Relaxed structures: I-4 ZnGa2Te4(100) on Pm-3m BaSnO3(100)

1 cell of ZnGa2Te4(100) on 4 of BaSnO3(100), with [010] along [011]; the film is strained by −1.4% and −2.5% in the plane and +1.9% along its normal. The learned potential PET-MAD placed the film on the substrate, for up to three pairs of terminations. DFT then relaxed up to 6 Å on each side of the interface, with the rest of the substrate held and the rest of the film rigid, and the same atoms of each slab alone.

The interface (20 Ba, 16 Ga, 60 O, 20 Sn, 32 Te and 8 Zn atoms), relaxed in r2SCAN+rVV10:
156
Lattice="4.1233 4.1233 0 -8.2465 8.2465 0 0 0 60.48" pbc="T T F"
O -0.001 2.059 7.275
Sn 2.06 2.06 7.294
O -2.059 4.122 7.275
O 2.064 4.122 7.275
O -4.124 6.182 7.275
Sn -2.063 6.184 7.294
O -0.001 6.182 7.275
Sn 2.06 6.184 7.294
O -6.182 8.245 7.275
O -2.059 8.245 7.275
O -4.124 10.306 7.275
Sn -2.063 10.307 7.294
O 2.062 2.061 9.32
Ba -0.002 4.12 9.266
O -2.062 6.184 9.32
O 2.062 6.184 9.32
Ba -4.125 8.243 9.266
Ba -0.002 8.243 9.266
O -2.062 10.307 9.32
Ba -4.125 12.366 9.266
O 0.001 2.061 11.376
O -2.059 4.122 11.377
O 2.064 4.122 11.377
O -4.122 6.184 11.376
Sn -2.061 6.183 11.382
O 0.001 6.184 11.376
Sn 2.062 6.183 11.382
O -6.183 8.245 11.377
O -2.059 8.245 11.377
Sn -6.184 10.306 11.382
O -4.123 10.308 11.376
Sn -2.061 10.306 11.382
Ba 0 0 13.437
O -2.062 2.062 13.437
O 2.062 2.062 13.437
Ba -4.123 4.123 13.437
Ba 0 4.123 13.437
O -6.185 6.185 13.437
O -2.062 6.185 13.437
Ba -4.123 8.246 13.437
Sn -2.062 2.062 15.498
O 0 2.062 15.498
Sn 2.062 2.062 15.498
O -2.062 4.123 15.498
O 2.062 4.123 15.498
Sn -6.185 6.185 15.498
O -4.123 6.185 15.498
Sn -2.062 6.185 15.498
O 0 6.185 15.498
O -6.185 8.246 15.498
O -2.062 8.246 15.498
O -4.123 10.308 15.498
Ba 0 0 17.56
O -2.062 2.062 17.56
O 2.062 2.062 17.56
Ba -4.123 4.123 17.56
Ba 0 4.123 17.56
O -6.185 6.185 17.56
O -2.062 6.185 17.56
Ba -4.123 8.246 17.56
Sn -2.062 2.062 19.622
O 0 2.062 19.622
Sn 2.062 2.062 19.622
O -2.062 4.123 19.622
O 2.062 4.123 19.622
Sn -6.185 6.185 19.622
O -4.123 6.185 19.622
Sn -2.062 6.185 19.622
O 0 6.185 19.622
O -6.185 8.246 19.622
O -2.062 8.246 19.622
O -4.123 10.308 19.622
Ba 0 0 21.661
O -2.058 2.071 21.671
Ba -4.122 4.127 21.665
Ba -0.003 4.127 21.661
O -6.189 6.193 21.684
O -2.069 6.196 21.681
Ba -4.12 8.247 21.668
O -6.176 10.293 21.675
O 0 2.053 23.72
Sn 2.059 2.065 23.738
O -2.05 4.124 23.719
O 2.053 4.124 23.686
O -4.124 6.183 23.733
O 0.002 6.19 23.706
Sn 2.063 6.182 23.741
O -2.057 8.258 23.749
Sn -6.183 6.191 23.761
Sn -2.057 6.189 23.756
O -6.185 8.253 23.758
O -4.12 10.304 23.75
Ba -4.068 4.087 25.678
Ba -0.012 4.125 25.681
Ba 4.068 4.122 25.686
Ba -4.097 8.204 25.702
O 2.042 2.167 25.768
O -6.168 6.232 25.814
O -2.048 6.181 25.784
O 2.047 6.176 25.773
Te -6.238 9.611 28.359
Te -1.955 9.573 28.434
Ga -6.152 7.609 29.974
Zn 2.179 2.726 30.479
Ga -2.053 8.139 30.529
Te 0.23 7.39 31.525
Te -0.112 3.304 31.572
Te -4.174 7.535 31.799
Te -3.938 11.387 31.83
Ga 0.046 1.231 33.202
Zn -4.04 5.328 33.207
Ga 0.056 5.363 33.204
Te -5.981 9.493 34.627
Te -2.156 9.474 34.641
Te -1.997 5.215 34.831
Te 2.126 5.51 34.808
Ga -6.129 7.427 36.242
Ga -1.998 7.42 36.25
Zn 2.12 3.308 36.255
Te -0.094 3.289 37.687
Te 0.204 7.432 37.672
Te -4.059 7.572 37.853
Te -4.059 11.4 37.876
Ga 0.064 1.235 39.295
Zn -4.065 5.369 39.3
Ga 0.055 5.365 39.288
Te -5.981 9.493 40.717
Te -2.156 9.474 40.732
Te -1.997 5.215 40.922
Te 2.126 5.51 40.898
Zn 2.12 3.308 42.345
Ga -6.129 7.427 42.333
Ga -1.998 7.42 42.34
Te -0.094 3.289 43.777
Te 0.204 7.432 43.762
Te -4.059 7.572 43.944
Te -4.059 11.4 43.967
Ga 0.064 1.235 45.386
Zn -4.065 5.369 45.39
Ga 0.055 5.365 45.378
Te -5.981 9.493 46.808
Te -2.156 9.474 46.823
Te -1.997 5.215 47.012
Te 2.126 5.51 46.989
Zn 2.138 3.289 48.436
Ga -6.115 7.425 48.413
Ga -1.991 7.431 48.437
Te -0.08 3.434 49.841
Te 0.221 7.308 49.831
Te -4.069 7.585 50.053
Te -4.027 11.367 50.094
Ga -0.495 1.282 51.127
Zn -3.482 5.315 51.203
Ga -0.013 5.403 51.716
Te 2.155 5.235 53.149
Te -2.041 5.509 53.24

The strained slab of I-4 ZnGa2Te4(100) alone (16 Ga, 32 Te and 8 Zn atoms), relaxed in r2SCAN+rVV10:
56
Lattice="4.1233 4.1233 0 -8.2465 8.2465 0 0 0 38.4" pbc="T T F"
Te -6.302 9.55 6.782
Te -1.866 9.471 6.877
Ga -6.167 7.521 8.293
Zn 2.191 2.75 8.811
Ga -2.062 8.003 8.893
Te 0.232 7.407 9.919
Te -0.098 3.325 9.959
Te -4.2 7.576 10.172
Te -3.936 11.411 10.194
Ga 0.051 1.25 11.576
Zn -4.043 5.365 11.588
Ga 0.061 5.371 11.594
Te -5.98 9.517 13.008
Te -2.154 9.497 13.023
Te -1.996 5.238 13.212
Te 2.128 5.533 13.189
Zn 2.121 3.331 14.636
Ga -1.996 7.443 14.631
Ga -6.128 7.45 14.624
Te -0.093 3.312 16.068
Te 0.205 7.455 16.053
Te -4.057 7.595 16.234
Te -4.057 11.423 16.258
Ga 0.065 1.258 17.676
Zn -4.064 5.393 17.681
Ga 0.057 5.389 17.669
Te -5.98 9.517 19.099
Te -2.154 9.497 19.113
Te -1.996 5.238 19.303
Te 2.128 5.533 19.28
Zn 2.121 3.331 20.727
Ga -1.996 7.443 20.722
Ga -6.128 7.45 20.715
Te 0.205 7.455 22.144
Te -0.093 3.312 22.159
Te -4.057 7.595 22.325
Te -4.057 11.423 22.348
Ga 0.065 1.258 23.767
Zn -4.064 5.393 23.772
Ga 0.057 5.389 23.76
Te -5.98 9.517 25.189
Te -2.154 9.497 25.204
Te -1.996 5.238 25.393
Te 2.128 5.533 25.37
Zn 2.139 3.313 26.817
Ga -6.113 7.448 26.795
Ga -1.989 7.454 26.818
Te -0.078 3.458 28.223
Te 0.222 7.331 28.212
Te -4.067 7.608 28.434
Te -4.025 11.39 28.475
Ga -0.494 1.305 29.508
Zn -3.481 5.339 29.584
Ga -0.011 5.426 30.098
Te 2.157 5.258 31.53
Te -2.039 5.532 31.622

The interface (20 Ba, 16 Ga, 60 O, 20 Sn, 32 Te and 8 Zn atoms), relaxed in r2SCAN+rVV10:
156
Lattice="4.1233 4.1233 0 -8.2465 8.2465 0 0 0 60.48" pbc="T T F"
O 2.059 2.06 7.214
O -2.065 6.183 7.214
O 2.059 6.183 7.214
O -2.065 10.307 7.214
Ba -4.122 4.122 7.338
Ba 0.001 4.122 7.338
Ba -8.245 8.245 7.338
Ba -4.122 8.245 7.338
O 0 2.06 9.274
Sn 2.06 2.059 9.253
O -2.061 4.122 9.274
O 2.062 4.122 9.274
O -4.123 6.183 9.274
Sn -2.063 6.183 9.253
O 0 6.183 9.274
Sn 2.061 6.183 9.253
O -6.184 8.245 9.274
O -2.061 8.245 9.274
O -4.123 10.306 9.274
Sn -2.063 10.306 9.253
O -2.063 2.062 11.324
O 2.061 2.062 11.324
O -6.186 6.185 11.324
O -2.063 6.185 11.324
Ba -0.003 4.12 11.353
Ba 4.121 4.12 11.353
Ba -4.126 8.244 11.353
Ba -0.002 8.244 11.353
Sn -2.062 2.062 13.387
O 0 2.062 13.387
Sn 2.062 2.062 13.387
O -2.062 4.123 13.387
O 2.062 4.123 13.387
Sn -6.185 6.185 13.387
O -4.123 6.185 13.387
Sn -2.062 6.185 13.387
O 0 6.185 13.387
O -6.185 8.246 13.387
O -2.062 8.246 13.387
O -4.123 10.308 13.387
Ba 0 0 15.448
O -2.062 2.062 15.448
O 2.062 2.062 15.448
Ba -4.123 4.123 15.448
Ba 0 4.123 15.448
O -6.185 6.185 15.448
O -2.062 6.185 15.448
Ba -4.123 8.246 15.448
Sn -2.062 2.062 17.51
O 0 2.062 17.51
Sn 2.062 2.062 17.51
O -2.062 4.123 17.51
O 2.062 4.123 17.51
Sn -6.185 6.185 17.51
O -4.123 6.185 17.51
Sn -2.062 6.185 17.51
O 0 6.185 17.51
O -6.185 8.246 17.51
O -2.062 8.246 17.51
O -4.123 10.308 17.51
Ba 0 0 19.572
O -2.062 2.062 19.572
O 2.062 2.062 19.572
Ba -4.123 4.123 19.572
Ba 0 4.123 19.572
O -6.185 6.185 19.572
O -2.062 6.185 19.572
Ba -4.123 8.246 19.572
Sn -2.061 2.061 21.631
O 0.003 2.055 21.629
Sn 2.063 2.063 21.629
O -2.061 4.121 21.626
O 2.058 4.123 21.639
Sn -6.186 6.186 21.621
O -4.13 6.187 21.605
Sn -2.069 6.184 21.619
O -6.182 8.248 21.642
O -2.065 8.247 21.628
O -4.123 10.312 21.639
O -0.003 6.186 21.651
Ba 0.002 0.012 23.739
O -2.027 2.07 23.695
Ba 0 4.114 23.728
O -6.174 6.175 23.682
O -2.139 6.185 23.667
Ba -4.127 8.249 23.721
Ba -0.005 8.242 23.71
O -6.177 10.308 23.701
O -0.036 6.184 25.555
O -0.007 2.078 25.735
O 2.054 4.122 25.742
Sn -6.178 6.181 25.697
Sn -2.085 6.184 25.678
Sn 2.045 6.188 25.727
O -6.191 8.242 25.726
O -2.054 8.242 25.743
Sn -6.149 10.309 25.726
O -4.099 10.314 25.747
O -2.077 4.135 25.758
O -4.133 6.19 25.764
Te 0.671 1.918 28.498
Te 0.602 6.164 28.495
Ga 0.959 4.079 29.951
Zn -3.032 3.486 30.503
Ga -7.268 8.76 30.574
Te -4.979 8.118 31.572
Te -1.219 8.168 31.619
Te 2.933 4.112 31.792
Te -0.923 3.881 31.873
Ga -1.075 6.095 33.24
Ga -5.19 6.085 33.252
Zn -5.171 10.184 33.254
Te 0.843 1.96 34.684
Te 1.141 6.103 34.669
Te -3.121 6.243 34.85
Te -3.122 10.071 34.874
Zn -3.128 4.04 36.297
Ga 0.993 4.037 36.285
Ga -7.246 8.153 36.292
Te -1.219 8.145 37.729
Te -5.044 8.164 37.715
Te -1.06 3.886 37.919
Te 3.064 4.181 37.896
Ga -5.192 6.098 39.331
Ga -1.061 6.091 39.338
Zn -5.19 10.225 39.343
Te 0.843 1.96 40.775
Te 1.141 6.103 40.76
Te -3.121 6.243 40.941
Te -3.122 10.071 40.964
Zn -3.128 4.04 42.388
Ga 0.993 4.037 42.376
Ga -7.246 8.153 42.383
Te -1.219 8.145 43.82
Te -5.044 8.164 43.805
Te -1.06 3.886 44.01
Te 3.064 4.181 43.986
Ga -5.192 6.098 45.421
Ga -1.061 6.091 45.428
Zn -5.19 10.225 45.433
Te 0.843 1.96 46.865
Te 1.141 6.103 46.851
Te -3.121 6.243 47.032
Te -3.122 10.071 47.055
Zn -3.11 4.022 48.479
Ga 1.007 4.035 48.456
Ga -7.238 8.164 48.48
Te -5.027 8.041 49.873
Te -1.204 8.29 49.884
Te -1.028 3.853 50.136
Te 3.053 4.195 50.095
Ga -1.62 6.138 51.169
Zn -4.607 10.171 51.245
Ga -5.261 6.136 51.759
Te -3.092 5.968 53.191
Te -3.165 10.365 53.283
